Relaxed structures from a DFT study of an adatom of Se on free-standing monolayer SnSe (puckered)

They can include metastable forms and reference structures, such as a clean host or a free molecule. Learned potentials proposed many of the starting structures, and made any amorphous part.

A slab (Se51Sn50, charge -2), relaxed in HSE06:
101
Lattice="20.9809 0 0 0 22.5508 0 0 0 19" pbc="T T F"
Se 18.884 20.721 6.584
Se 18.883 2.539 6.661
Sn 16.96 0.063 6.771
Sn 20.807 0.064 6.771
Sn 16.874 4.383 6.805
Sn 20.892 4.383 6.806
Sn 4.15 4.51 6.942
Sn 12.635 4.509 6.941
Sn 16.794 9.04 6.927
Sn 20.971 9.04 6.927
Sn 8.392 0.019 6.979
Sn 8.392 4.539 6.953
Sn 4.172 9.061 6.959
Sn 8.393 9.064 6.974
Sn 12.613 9.06 6.958
Sn 4.19 13.6 6.986
Sn 8.392 13.597 6.982
Sn 12.594 13.599 6.986
Sn 16.788 13.62 6.999
Sn 20.977 13.62 7
Sn 4.159 18.121 7.003
Sn 8.392 18.056 6.989
Sn 12.625 18.121 7.002
Sn 4.136 22.525 6.964
Sn 12.648 22.526 6.963
Se 2.094 2.611 7.081
Se 14.692 2.611 7.08
Se 6.289 2.674 7.119
Se 10.495 2.674 7.119
Se 2.09 7.188 7.1
Se 6.28 7.185 7.121
Se 10.505 7.185 7.121
Se 14.695 7.187 7.1
Se 18.883 7.169 7.063
Se 2.084 11.723 7.137
Se 6.292 11.7 7.13
Se 10.492 11.699 7.129
Se 14.701 11.723 7.136
Se 18.883 11.733 7.135
Sn 16.81 18.173 7.076
Sn 20.956 18.172 7.076
Se 2.091 16.229 7.166
Se 6.296 16.194 7.152
Se 10.489 16.194 7.151
Se 14.694 16.23 7.164
Se 18.883 16.244 7.197
Se 2.085 20.67 7.176
Se 6.301 20.7 7.163
Se 10.483 20.7 7.162
Se 14.7 20.669 7.176
Se 16.837 0.256 9.493
Se 20.928 0.256 9.493
Se 16.833 4.818 9.489
Se 20.932 4.818 9.489
Se 4.166 0.427 9.614
Se 8.393 0.44 9.627
Se 12.619 0.427 9.613
Se 4.157 4.898 9.598
Se 8.393 4.939 9.609
Se 12.628 4.898 9.597
Se 4.181 9.437 9.615
Se 8.393 9.432 9.628
Se 12.605 9.437 9.613
Se 16.797 9.43 9.587
Se 20.969 9.431 9.588
Se 4.19 13.946 9.64
Se 8.392 13.933 9.641
Se 12.595 13.946 9.639
Sn 1.955 2.218 9.737
Sn 14.83 2.218 9.737
Sn 1.985 6.702 9.747
Sn 14.799 6.701 9.747
Sn 18.883 6.675 9.716
Se 0 13.971 9.661
Se 16.784 13.971 9.66
Se 4.214 18.443 9.659
Se 8.392 18.449 9.651
Se 12.571 18.443 9.659
Sn 6.26 2.289 9.777
Sn 10.525 2.289 9.777
Sn 6.257 6.786 9.773
Sn 10.528 6.786 9.773
Sn 2.082 11.305 9.789
Sn 6.28 11.322 9.785
Sn 10.505 11.321 9.785
Sn 14.703 11.306 9.788
Sn 18.882 11.302 9.784
Sn 6.28 15.821 9.807
Sn 10.505 15.821 9.807
Sn 2.076 15.883 9.83
Sn 14.709 15.884 9.829
Sn 18.883 15.854 9.849
Se 0.038 18.421 9.752
Se 16.746 18.421 9.751
Sn 6.283 20.313 9.821
Sn 10.502 20.313 9.82
Sn 2.041 20.365 9.861
Sn 14.744 20.365 9.861
Sn 18.883 20.416 9.872
Sn 18.883 1.116 11.227
Se 18.883 21.376 12.416

A slab (Se51Sn50, charge +2), relaxed in rev-vdW-DF2:
101
Lattice="21.3365 0 0 0 21.9672 0 0 0 19" pbc="T T F"
Sn 0.102 0.083 7.294
Sn 16.931 0.261 7.443
Sn 0.074 17.546 7.368
Sn 8.536 0.108 7.549
Sn 12.761 0.115 7.501
Sn 12.771 4.526 7.505
Sn 17.056 4.548 7.474
Sn 12.808 8.902 7.546
Sn 17.074 8.885 7.528
Sn 0.02 13.222 7.513
Sn 4.304 13.234 7.524
Sn 12.776 13.264 7.55
Sn 17.069 13.251 7.522
Sn 4.319 17.679 7.531
Sn 8.543 17.678 7.538
Sn 12.779 17.717 7.546
Sn 4.307 0.178 7.605
Se 14.912 2.583 7.644
Se 19.168 2.62 7.644
Sn 8.548 4.52 7.582
Sn 21.321 4.51 7.628
Sn 0.004 8.873 7.556
Sn 4.246 8.869 7.581
Sn 8.515 8.857 7.558
Sn 8.53 13.293 7.567
Se 2.174 15.707 7.645
Sn 17.04 17.646 7.562
Se 2.132 20.159 7.606
Se 14.933 20.163 7.645
Se 19.254 20.264 7.585
Se 10.669 2.567 7.69
Sn 4.253 4.478 7.667
Se 6.353 6.872 7.737
Se 19.202 6.945 7.72
Se 10.635 6.956 7.698
Se 14.919 6.976 7.681
Se 2.153 11.312 7.697
Se 6.42 11.334 7.729
Se 10.651 11.343 7.717
Se 14.898 11.34 7.681
Se 19.203 11.33 7.689
Se 6.392 15.744 7.713
Se 19.186 15.725 7.656
Se 10.67 15.76 7.704
Se 14.963 15.775 7.717
Se 10.65 20.13 7.688
Se 6.382 20.17 7.727
Se 6.387 2.585 7.758
Se 2.139 6.946 7.761
Se 2.012 2.474 8.06
Sn 19.333 19.469 10.017
Se 17.016 0.413 10.133
Se 0.069 0.607 10.074
Se 0.053 17.852 10.12
Se 12.8 0.35 10.231
Se 12.798 4.773 10.221
Se 17.052 4.761 10.211
Se 17.051 9.159 10.246
Se 0.026 13.512 10.232
Se 4.282 13.524 10.25
Se 17.052 13.526 10.246
Se 4.301 0.38 10.35
Se 8.559 0.373 10.272
Se 8.552 4.754 10.31
Se 21.298 4.788 10.339
Se 4.283 9.146 10.299
Se 8.518 9.121 10.279
Se 21.33 9.138 10.278
Se 12.784 9.15 10.273
Se 8.543 13.572 10.287
Se 12.809 13.567 10.278
Se 8.531 17.928 10.26
Se 4.232 17.998 10.252
Se 12.83 17.986 10.258
Sn 2.215 19.978 10.332
Sn 10.676 2.323 10.404
Sn 14.933 2.326 10.375
Sn 19.05 2.438 10.355
Se 4.252 4.756 10.379
Sn 10.708 6.704 10.423
Sn 14.912 6.711 10.394
Sn 19.193 6.723 10.447
Sn 2.148 11.067 10.422
Sn 6.402 11.074 10.447
Sn 10.663 11.063 10.429
Sn 14.944 11.085 10.403
Sn 19.192 11.066 10.411
Sn 2.195 15.396 10.365
Sn 14.91 15.427 10.419
Sn 19.239 15.396 10.38
Sn 6.437 15.484 10.431
Sn 10.66 15.527 10.424
Se 17.176 18.052 10.372
Sn 6.433 19.871 10.442
Sn 10.68 19.869 10.413
Sn 14.855 20.067 10.366
Sn 6.508 2.321 10.474
Sn 2.077 6.737 10.481
Sn 6.47 6.726 10.454
Sn 2.429 2.482 10.757
Se 20.23 21.222 11.706

A slab (Se51Sn50, charge +1, net moment 1 μB), relaxed in rev-vdW-DF2:
101
Lattice="21.3365 0 0 0 21.9672 0 0 0 19" pbc="T T F"
Sn 0.027 0.214 6.961
Sn 17.056 0.213 6.96
Sn 4.279 4.532 7.044
Sn 12.806 4.532 7.043
Sn 4.27 0.096 7.087
Sn 8.543 0.109 7.064
Sn 12.814 0.096 7.087
Se 2.157 2.571 7.149
Se 6.406 2.566 7.142
Se 10.678 2.566 7.143
Se 14.928 2.571 7.149
Sn 8.543 4.508 7.052
Sn 4.235 8.886 7.117
Sn 8.543 8.912 7.083
Sn 12.85 8.886 7.117
Sn 8.542 13.325 7.133
Sn 4.265 17.715 7.137
Sn 8.542 17.672 7.121
Sn 12.819 17.715 7.137
Sn 17.202 4.373 7.179
Sn 21.219 4.373 7.179
Se 2.128 6.943 7.247
Se 14.957 6.942 7.247
Se 6.416 6.972 7.163
Se 10.668 6.972 7.163
Sn 0.002 8.857 7.17
Sn 17.083 8.857 7.169
Se 6.395 11.373 7.235
Se 10.689 11.372 7.235
Sn 0 13.276 7.198
Sn 4.279 13.283 7.155
Sn 12.806 13.283 7.154
Sn 17.084 13.276 7.197
Se 6.395 15.741 7.236
Se 10.69 15.741 7.236
Sn 0.017 17.681 7.187
Sn 17.067 17.681 7.188
Se 6.41 20.125 7.187
Se 10.674 20.125 7.187
Se 19.211 6.915 7.26
Se 2.131 11.342 7.257
Se 14.954 11.341 7.257
Se 19.211 11.342 7.293
Se 19.211 15.746 7.318
Se 2.102 15.765 7.3
Se 14.982 15.764 7.3
Se 2.132 20.135 7.263
Se 14.953 20.135 7.265
Se 19.21 20.246 7.452
Se 19.211 2.452 7.663
Se 0.208 0.348 9.633
Se 16.877 0.348 9.633
Se 4.303 0.369 9.81
Se 8.542 0.375 9.782
Se 12.782 0.369 9.809
Se 4.305 4.758 9.766
Se 8.542 4.76 9.778
Se 12.78 4.758 9.765
Se 12.78 9.15 9.831
Se 4.304 9.15 9.832
Se 8.542 9.153 9.8
Se 8.542 13.566 9.841
Se 8.543 17.933 9.837
Se 4.285 17.956 9.843
Se 12.8 17.955 9.842
Sn 6.428 2.337 9.855
Sn 10.657 2.337 9.856
Sn 2.171 2.366 9.864
Sn 14.913 2.366 9.865
Se 0.036 4.728 9.883
Se 17.049 4.728 9.883
Sn 6.403 6.709 9.88
Sn 10.682 6.709 9.88
Se 0.01 9.121 9.889
Se 17.074 9.121 9.888
Se 0.028 13.523 9.916
Se 4.27 13.549 9.874
Se 12.814 13.549 9.874
Se 17.056 13.522 9.915
Se 21.315 17.964 9.95
Sn 6.407 19.892 9.907
Sn 10.679 19.891 9.907
Sn 19.21 6.612 9.976
Sn 2.107 6.658 9.968
Sn 14.977 6.658 9.967
Sn 19.21 11.043 10.012
Sn 2.148 11.053 9.98
Sn 6.417 11.084 9.952
Sn 10.668 11.084 9.951
Sn 14.936 11.053 9.98
Sn 2.19 15.434 10.011
Sn 14.894 15.433 10.011
Sn 19.21 15.411 10.038
Sn 6.426 15.521 9.959
Sn 10.659 15.521 9.959
Se 17.107 17.964 9.951
Sn 19.21 19.579 9.974
Sn 2.181 19.996 9.996
Sn 14.903 19.996 9.998
Sn 19.21 1.542 10.644
Se 19.212 20.963 12.04

A slab (Se51Sn50), relaxed in rev-vdW-DF2:
101
Lattice="21.3365 0 0 0 21.9672 0 0 0 19" pbc="T T F"
Sn 0.029 0.191 6.958
Sn 17.04 0.191 6.957
Sn 4.265 0.085 7.112
Sn 8.534 0.098 7.097
Sn 12.805 0.085 7.112
Sn 4.271 4.51 7.079
Sn 8.534 4.486 7.093
Sn 12.798 4.51 7.08
Sn 4.227 8.857 7.116
Sn 8.534 8.884 7.09
Sn 12.842 8.857 7.116
Sn 21.332 13.248 7.15
Sn 4.271 13.262 7.123
Sn 8.535 13.302 7.113
Sn 12.798 13.261 7.123
Sn 4.258 17.699 7.12
Sn 8.535 17.658 7.109
Sn 12.812 17.7 7.121
Se 2.151 2.563 7.213
Se 6.398 2.552 7.206
Se 10.671 2.552 7.206
Se 14.918 2.563 7.213
Sn 17.19 4.358 7.212
Sn 21.216 4.358 7.211
Se 6.413 6.955 7.214
Se 10.656 6.955 7.214
Sn 17.076 8.831 7.16
Sn 21.329 8.831 7.159
Se 6.388 11.362 7.24
Se 10.682 11.363 7.24
Sn 17.074 13.248 7.15
Se 6.388 15.736 7.228
Se 10.682 15.736 7.228
Sn 0.003 17.665 7.153
Sn 17.068 17.665 7.154
Se 6.402 20.12 7.215
Se 10.668 20.12 7.216
Se 2.12 6.924 7.281
Se 14.949 6.924 7.282
Se 19.203 6.905 7.303
Se 2.133 11.326 7.254
Se 14.937 11.326 7.254
Se 19.203 11.33 7.285
Se 19.203 15.733 7.297
Se 2.091 15.764 7.284
Se 14.978 15.765 7.285
Se 2.124 20.127 7.272
Se 14.945 20.128 7.273
Se 19.202 20.25 7.432
Se 19.202 2.433 7.677
Se 0.183 0.322 9.624
Se 16.886 0.322 9.624
Se 4.286 0.347 9.824
Se 12.783 0.347 9.824
Se 8.535 0.362 9.805
Se 8.534 4.743 9.807
Se 4.291 4.75 9.788
Se 12.778 4.75 9.789
Se 4.293 9.141 9.824
Se 12.776 9.141 9.825
Se 8.535 9.153 9.799
Se 4.26 13.546 9.841
Se 12.809 13.546 9.841
Se 8.535 13.558 9.819
Se 4.268 17.942 9.823
Se 8.535 17.92 9.821
Se 12.801 17.942 9.824
Sn 2.155 2.327 9.929
Sn 6.417 2.306 9.92
Sn 10.652 2.306 9.921
Sn 14.914 2.327 9.928
Se 0.019 4.716 9.905
Se 17.051 4.716 9.906
Sn 6.393 6.684 9.927
Sn 10.676 6.684 9.927
Se 0.005 9.119 9.871
Se 17.065 9.119 9.872
Sn 6.406 11.069 9.948
Sn 10.663 11.069 9.949
Se 0.021 13.513 9.867
Se 17.049 13.514 9.867
Sn 6.416 15.505 9.942
Sn 10.654 15.505 9.942
Se 17.11 17.956 9.913
Se 21.296 17.956 9.913
Sn 6.395 19.866 9.932
Sn 10.673 19.866 9.932
Sn 2.097 6.636 9.998
Sn 14.972 6.636 9.999
Sn 19.203 6.6 10.019
Sn 2.14 11.041 9.967
Sn 14.929 11.041 9.967
Sn 19.203 11.032 9.995
Sn 2.175 15.423 9.984
Sn 14.894 15.423 9.984
Sn 19.203 15.396 10.006
Sn 19.204 19.586 9.96
Sn 2.166 19.971 10.004
Sn 14.903 19.972 10.005
Sn 19.202 1.561 10.6
Se 19.202 20.943 12.043

A slab (Se51Sn50, charge -1, net moment 1 μB), relaxed in r2SCAN+rVV10:
101
Lattice="20.8404 0 0 0 22.4615 0 0 0 19" pbc="T T F"
Sn 16.777 0.129 6.798
Sn 20.735 0.129 6.798
Se 18.757 2.533 6.838
Sn 16.761 4.386 6.884
Sn 20.752 4.386 6.883
Se 18.757 20.673 6.91
Sn 8.336 0.011 7.028
Sn 4.146 4.501 6.983
Sn 8.337 4.514 7.008
Sn 12.526 4.501 6.983
Sn 4.145 9.014 7.038
Sn 12.528 9.013 7.04
Sn 16.678 8.991 6.995
Sn 20.834 8.991 6.994
Sn 0.001 13.525 7.045
Sn 16.671 13.525 7.046
Sn 4.129 22.449 6.994
Sn 12.543 22.448 6.994
Sn 8.337 9.014 7.052
Sn 4.173 13.531 7.067
Sn 12.5 13.531 7.068
Sn 8.337 13.563 7.089
Sn -0.001 18.041 7.058
Sn 8.336 18.002 7.06
Sn 16.672 18.041 7.059
Sn 4.14 18.063 7.067
Sn 12.532 18.062 7.067
Se 2.089 2.613 7.185
Se 14.584 2.612 7.186
Se 6.251 2.654 7.24
Se 10.422 2.653 7.241
Se 2.08 7.147 7.241
Se 14.592 7.146 7.243
Se 18.756 7.129 7.202
Se 6.246 7.147 7.265
Se 10.426 7.146 7.266
Se 2.088 11.657 7.285
Se 6.257 11.667 7.304
Se 10.416 11.667 7.305
Se 14.584 11.657 7.285
Se 18.756 11.662 7.272
Se 6.236 16.15 7.308
Se 10.436 16.149 7.308
Se 2.066 16.165 7.306
Se 14.606 16.164 7.307
Se 18.757 16.154 7.297
Se 2.052 20.625 7.272
Se 6.254 20.608 7.292
Se 10.417 20.607 7.292
Se 14.621 20.624 7.271
Se 16.688 0.305 9.491
Se 20.824 0.307 9.491
Se 16.727 4.776 9.576
Se 20.787 4.776 9.574
Se 4.131 4.861 9.647
Se 12.542 4.86 9.648
Se 4.139 0.42 9.651
Se 8.336 0.424 9.68
Se 12.533 0.418 9.651
Se 8.336 4.894 9.673
Se 4.163 9.383 9.701
Se 8.336 9.381 9.715
Se 12.51 9.382 9.703
Se 16.681 9.376 9.661
Se 20.832 9.376 9.66
Se 0.001 13.893 9.71
Se 4.153 13.908 9.732
Se 8.336 13.921 9.749
Se 12.519 13.908 9.732
Se 16.671 13.893 9.71
Se 4.139 18.41 9.723
Se 8.336 18.384 9.725
Se 12.534 18.409 9.723
Se 16.707 18.429 9.742
Se 20.807 18.429 9.742
Sn 1.985 2.254 9.847
Sn 14.686 2.252 9.847
Sn 18.756 20.236 9.753
Sn 6.231 2.276 9.904
Sn 10.442 2.275 9.904
Sn 18.756 6.637 9.861
Sn 1.974 6.656 9.891
Sn 6.218 6.735 9.919
Sn 10.455 6.735 9.92
Sn 14.698 6.655 9.893
Sn 2.068 11.235 9.942
Sn 14.605 11.235 9.942
Sn 18.756 11.233 9.929
Sn 6.242 11.247 9.959
Sn 10.43 11.247 9.959
Sn 2.081 15.771 9.963
Sn 6.242 15.795 9.969
Sn 10.43 15.795 9.969
Sn 14.591 15.771 9.964
Sn 18.756 15.753 9.957
Sn 6.231 20.247 9.957
Sn 10.441 20.247 9.958
Sn 2.027 20.362 9.96
Sn 14.645 20.361 9.96
Sn 18.756 1.157 11.118
Se 18.759 21.213 12.202

A slab (Se51Sn50, charge -1, net moment 1 μB), relaxed in rev-vdW-DF2:
101
Lattice="21.3365 0 0 0 21.9672 0 0 0 19" pbc="T T F"
Se 19.204 2.469 6.621
Se 19.203 20.099 6.647
Sn 17.264 0.13 6.744
Sn 21.141 0.131 6.744
Sn 17.163 4.355 6.924
Sn 21.243 4.356 6.922
Sn 4.208 0.046 7.014
Sn 12.861 0.045 7.014
Sn 8.535 0.085 7.044
Se 2.144 2.517 7.007
Se 14.926 2.516 7.008
Sn 4.241 4.473 7.021
Sn 8.535 4.475 7.033
Sn 12.828 4.472 7.021
Se 6.399 2.536 7.1
Se 10.671 2.535 7.101
Se 2.135 6.933 7.12
Se 6.405 6.934 7.142
Se 10.664 6.934 7.143
Se 14.935 6.932 7.122
Se 19.203 6.919 7.072
Sn 0 8.854 7.053
Sn 4.243 8.876 7.071
Sn 8.535 8.893 7.125
Sn 12.826 8.875 7.072
Sn 17.069 8.854 7.054
Sn -0.002 13.287 7.085
Sn 4.266 13.296 7.123
Sn 8.535 13.324 7.114
Sn 12.803 13.296 7.123
Sn 17.071 13.287 7.085
Se 2.107 15.738 7.144
Se 14.962 15.737 7.144
Sn 4.206 17.722 7.076
Sn 8.535 17.653 7.091
Sn 12.863 17.721 7.076
Sn 17.11 17.732 7.104
Sn 21.295 17.732 7.104
Se 6.4 20.107 7.129
Se 10.668 20.106 7.13
Se 2.138 11.334 7.165
Se 6.406 11.343 7.183
Se 10.664 11.342 7.184
Se 14.931 11.334 7.165
Se 19.203 11.334 7.15
Se 6.39 15.727 7.178
Se 10.679 15.727 7.178
Se 19.203 15.723 7.172
Se 2.108 20.092 7.167
Se 14.962 20.091 7.166
Se 17.164 0.246 9.483
Se 21.241 0.248 9.483
Se 4.228 0.359 9.721
Se 12.841 0.357 9.721
Sn 2.019 2.254 9.705
Sn 15.049 2.252 9.705
Se 17.116 4.629 9.654
Se 21.29 4.629 9.653
Se 4.221 4.683 9.737
Se 12.848 4.682 9.738
Se 8.534 0.347 9.752
Sn 6.373 2.282 9.808
Sn 10.696 2.28 9.809
Se 8.534 4.726 9.751
Sn 2.02 6.571 9.828
Sn 6.367 6.645 9.843
Sn 10.702 6.644 9.844
Sn 15.049 6.57 9.83
Sn 19.203 6.554 9.782
Se 4.263 9.115 9.78
Se 8.535 9.111 9.833
Se 12.806 9.114 9.781
Se 17.08 9.104 9.766
Se 21.326 9.104 9.765
Se 0.005 13.525 9.797
Se 4.246 13.54 9.832
Se 8.534 13.54 9.824
Se 12.823 13.54 9.832
Se 17.065 13.524 9.797
Se 4.239 17.931 9.789
Se 8.534 17.941 9.805
Se 12.83 17.93 9.789
Se 17.102 17.926 9.834
Se 21.305 17.927 9.833
Sn 6.377 19.873 9.838
Sn 10.692 19.872 9.839
Sn 2.125 11.042 9.874
Sn 14.945 11.042 9.875
Sn 19.203 11.046 9.858
Sn 6.385 11.063 9.89
Sn 10.684 11.063 9.89
Sn 2.112 15.51 9.854
Sn 6.389 15.489 9.885
Sn 10.681 15.489 9.885
Sn 14.958 15.509 9.855
Sn 19.203 15.464 9.886
Sn 2.061 19.913 9.897
Sn 15.008 19.912 9.896
Sn 19.203 19.918 9.864
Sn 19.202 1.265 11.155
Se 19.205 20.902 12.379

A slab (Se51Sn50, charge -2), relaxed in rev-vdW-DF2:
101
Lattice="21.3365 0 0 0 21.9672 0 0 0 19" pbc="T T F"
Se 19.203 2.445 6.557
Se 19.204 20.078 6.584
Sn 17.271 0.097 6.707
Sn 21.138 0.096 6.706
Sn 17.161 4.325 6.86
Sn 21.244 4.326 6.86
Sn 4.208 0.032 6.973
Sn 12.862 0.031 6.974
Sn 8.533 0.068 6.988
Se 2.143 2.503 6.981
Se 6.401 2.532 7.042
Se 10.667 2.531 7.042
Se 14.924 2.501 6.981
Sn 4.236 4.456 6.952
Sn 8.534 4.462 6.966
Sn 12.832 4.455 6.951
Se 2.126 6.92 7.049
Se 14.942 6.92 7.049
Se 19.202 6.904 7.01
Sn 17.074 8.839 6.973
Sn 21.33 8.838 6.973
Sn 4.242 8.858 6.988
Sn 8.535 8.886 7.011
Sn 12.827 8.857 6.988
Sn 4.253 13.286 7.03
Sn 8.535 13.282 7.016
Sn 12.816 13.287 7.03
Sn 17.075 13.291 7.035
Sn 21.33 13.29 7.034
Sn 8.535 17.635 7.023
Sn 4.206 17.69 7.023
Sn 12.864 17.693 7.023
Se 6.39 6.93 7.058
Se 10.679 6.929 7.058
Se 2.117 11.335 7.087
Se 6.404 11.321 7.088
Se 10.665 11.321 7.088
Se 14.952 11.336 7.087
Se 19.202 11.335 7.087
Se 2.12 15.719 7.114
Se 6.393 15.713 7.099
Se 10.676 15.714 7.099
Se 14.949 15.721 7.113
Se 19.203 15.737 7.139
Sn 17.113 17.737 7.083
Sn 21.294 17.736 7.083
Se 2.114 20.082 7.117
Se 6.403 20.099 7.077
Se 10.665 20.099 7.077
Se 14.956 20.082 7.117
Se 17.152 0.262 9.444
Se 21.253 0.261 9.443
Se 17.122 4.609 9.587
Se 21.282 4.61 9.588
Se 8.534 0.348 9.691
Se 12.825 0.349 9.674
Se 4.244 0.351 9.673
Sn 2.012 2.236 9.683
Sn 15.056 2.235 9.683
Se 4.229 4.69 9.663
Se 8.534 4.732 9.676
Se 12.839 4.689 9.662
Sn 19.201 6.536 9.716
Sn 15.048 6.552 9.75
Se 4.252 9.107 9.695
Se 8.535 9.098 9.719
Se 12.817 9.107 9.695
Se 17.08 9.096 9.684
Se 21.325 9.096 9.685
Se 4.263 13.506 9.735
Se 8.534 13.517 9.723
Se 12.807 13.508 9.735
Se 17.075 13.523 9.746
Se 21.33 13.522 9.745
Se 4.255 17.921 9.728
Se 8.534 17.922 9.732
Se 12.813 17.922 9.728
Sn 6.371 2.269 9.75
Sn 10.697 2.268 9.751
Sn 2.019 6.553 9.75
Sn 6.371 6.649 9.758
Sn 10.697 6.649 9.758
Sn 2.123 11.036 9.79
Sn 14.945 11.037 9.79
Sn 19.202 11.034 9.788
Sn 6.381 11.054 9.791
Sn 10.689 11.055 9.791
Sn 2.105 15.501 9.831
Sn 6.386 15.456 9.803
Sn 10.684 15.456 9.803
Sn 14.965 15.505 9.829
Sn 19.203 15.468 9.847
Se 0.025 17.888 9.805
Se 17.045 17.887 9.804
Sn 2.057 19.886 9.847
Sn 6.38 19.85 9.787
Sn 10.689 19.853 9.786
Sn 15.011 19.885 9.847
Sn 19.203 19.939 9.912
Sn 19.203 1.303 11.111
Se 19.202 21.017 12.443
